Relaxed structures: WPt8

In WPt8, one Pt atom in 24 (next to 10 Pt and 2 W) was replaced by Pd or Ag. All runs used one cell of 27 atoms, in which the atoms and the lattice relaxed.

WPt8 (I4/mmm), relaxed in HSE06:
{"group": "I4/mmm", "cell": {"a": 8.37, "c": 3.884}, "sites": [["Pt", "8h", 0.1606, 0.1606, 0.5], ["Pt", "8i", 0, 0.3283, 0], ["W", "2a", 0, 0, 0]]}

Pd substituting for Pt (next to 10 Pt and 2 W) in WPt8 (I4/mmm), 1 in 24, relaxed in r2SCAN:
{"group": "Fmm2", "cell": {"a": 11.726, "b": 11.859, "c": 11.84}, "sites": [["Pd", "4a", 0, 0, 0.3362], ["Pt", "4a", 0, 0, 0.6614], ["Pt", "8c", 0, 0.1585, 0.4991], ["Pt", "8c", 0, 0.1643, 0.164], ["Pt", "8c", 0, 0.1652, 0.836], ["Pt", "8d", 0.1665, 0, 0.8395], ["Pt", "8d", 0.1671, 0, 0.1608], ["Pt", "16e", 0.1663, 0.1615, 0], ["Pt", "16e", 0.1664, 0.1634, 0.3361], ["Pt", "16e", 0.1664, 0.1645, 0.6644], ["W", "4a", 0, 0, 0.0011], ["W", "8d", 0.1673, 0, 0.5002]]}

Pd substituting for Pt (next to 10 Pt and 2 W) in WPt8 (I4/mmm), 1 in 24, relaxed in PBEsol:
{"group": "Fmm2", "cell": {"a": 11.675, "b": 11.79, "c": 11.773}, "sites": [["Pd", "4a", 0, 0, 0.3364], ["Pt", "4a", 0, 0, 0.6616], ["Pt", "8c", 0, 0.1593, 0.4992], ["Pt", "8c", 0, 0.1645, 0.1643], ["Pt", "8c", 0, 0.1652, 0.8358], ["Pt", "8d", 0.1666, 0, 0.839], ["Pt", "8d", 0.1669, 0, 0.1613], ["Pt", "16e", 0.1664, 0.1618, 0], ["Pt", "16e", 0.1664, 0.1637, 0.3358], ["Pt", "16e", 0.1665, 0.1647, 0.6646], ["W", "4a", 0, 0, 0.0009], ["W", "8d", 0.1671, 0, 0.5001]]}

Pd substituting for Pt (next to 10 Pt and 2 W) in WPt8 (I4/mmm), 1 in 24, relaxed in HSE06:
{"group": "Fmm2", "cell": {"a": 11.653, "b": 11.844, "c": 11.808}, "sites": [["Pd", "4a", 0, 0, 0.3365], ["Pt", "4a", 0, 0, 0.6612], ["Pt", "8c", 0, 0.1584, 0.4993], ["Pt", "8c", 0, 0.1641, 0.1639], ["Pt", "8c", 0, 0.1651, 0.836], ["Pt", "8d", 0.1665, 0, 0.8398], ["Pt", "8d", 0.1673, 0, 0.1605], ["Pt", "16e", 0.1663, 0.1614, 0], ["Pt", "16e", 0.1664, 0.1644, 0.6644], ["Pt", "16e", 0.1665, 0.1633, 0.3362], ["W", "4a", 0, 0, 0.0013], ["W", "8d", 0.1673, 0, 0.5]]}

Ag substituting for Pt (next to 10 Pt and 2 W) in WPt8 (I4/mmm), 1 in 24, relaxed in r2SCAN:
{"group": "Fmm2", "cell": {"a": 11.774, "b": 11.842, "c": 11.871}, "sites": [["Ag", "4a", 0, 0, 0.6728], ["Pt", "4a", 0, 0, 0.3374], ["Pt", "8c", 0, 0.1547, 0.5016], ["Pt", "8c", 0, 0.1659, 0.8376], ["Pt", "8c", 0, 0.1664, 0.1634], ["Pt", "8d", 0.1662, 0, 0.1595], ["Pt", "8d", 0.1684, 0, 0.8402], ["Pt", "16e", 0.1657, 0.1624, 0], ["Pt", "16e", 0.1661, 0.1648, 0.3353], ["Pt", "16e", 0.167, 0.1628, 0.663], ["W", "4a", 0, 0, 0.9993], ["W", "8d", 0.1709, 0, 0.4962]]}

Ag substituting for Pt (next to 10 Pt and 2 W) in WPt8 (I4/mmm), 1 in 24, relaxed in PBEsol:
{"group": "Fmm2", "cell": {"a": 11.713, "b": 11.78, "c": 11.799}, "sites": [["Ag", "4a", 0, 0, 0.6713], ["Pt", "4a", 0, 0, 0.3375], ["Pt", "8c", 0, 0.1562, 0.5012], ["Pt", "8c", 0, 0.166, 0.8371], ["Pt", "8c", 0, 0.1663, 0.1638], ["Pt", "8d", 0.1664, 0, 0.1602], ["Pt", "8d", 0.1681, 0, 0.8397], ["Pt", "16e", 0.1659, 0.1626, 0.0001], ["Pt", "16e", 0.1662, 0.1649, 0.3351], ["Pt", "16e", 0.167, 0.1632, 0.6634], ["W", "4a", 0, 0, 0.9993], ["W", "8d", 0.1704, 0, 0.4967]]}

Ag substituting for Pt (next to 10 Pt and 2 W) in WPt8 (I4/mmm), 1 in 24, relaxed in HSE06:
{"group": "Fmm2", "cell": {"a": 11.717, "b": 11.812, "c": 11.844}, "sites": [["Ag", "4a", 0, 0, 0.6731], ["Pt", "4a", 0, 0, 0.3373], ["Pt", "8c", 0, 0.1543, 0.5015], ["Pt", "8c", 0, 0.1657, 0.8378], ["Pt", "8c", 0, 0.1663, 0.1634], ["Pt", "8d", 0.1663, 0, 0.1591], ["Pt", "8d", 0.1688, 0, 0.8406], ["Pt", "16e", 0.1657, 0.1623, 0.0001], ["Pt", "16e", 0.1661, 0.1647, 0.3354], ["Pt", "16e", 0.167, 0.1627, 0.6629], ["W", "4a", 0, 0, 0.9997], ["W", "8d", 0.1716, 0, 0.4957]]}
